Relaxed crystal structures

HgZn2S3 (Fdd2), relaxed in r2SCAN+rVV10:
{"group": "Fdd2", "cell": {"a": 7.844, "b": 23.551, "c": 11.001}, "sites": [["Hg", "16b", 0.0033, 0.1708, 0], ["Zn", "8a", 0, 0, 0.4992], ["Zn", "8a", 0, 0, 0.9994], ["Zn", "16b", 0.0002, 0.1649, 0.4996], ["S", "16b", 0.0012, 0.2586, 0.134], ["S", "16b", 0.0162, 0.4207, 0.6223], ["S", "16b", 0.0175, 0.0823, 0.6171]]}

MgZn2S3 (Fdd2), relaxed in r2SCAN+rVV10:
{"group": "Fdd2", "cell": {"a": 7.728, "b": 23.205, "c": 10.902}, "sites": [["Mg", "16b", -0.0002, 0.1687, 0], ["Zn", "8a", 0, 0, 0.4998], ["Zn", "8a", 0, 0, 1.0002], ["Zn", "16b", 0.0005, 0.1656, 0.4995], ["S", "16b", 0.0006, 0.2541, 0.129], ["S", "16b", 0.0072, 0.4184, 0.6235], ["S", "16b", 0.0077, 0.0828, 0.6217]]}
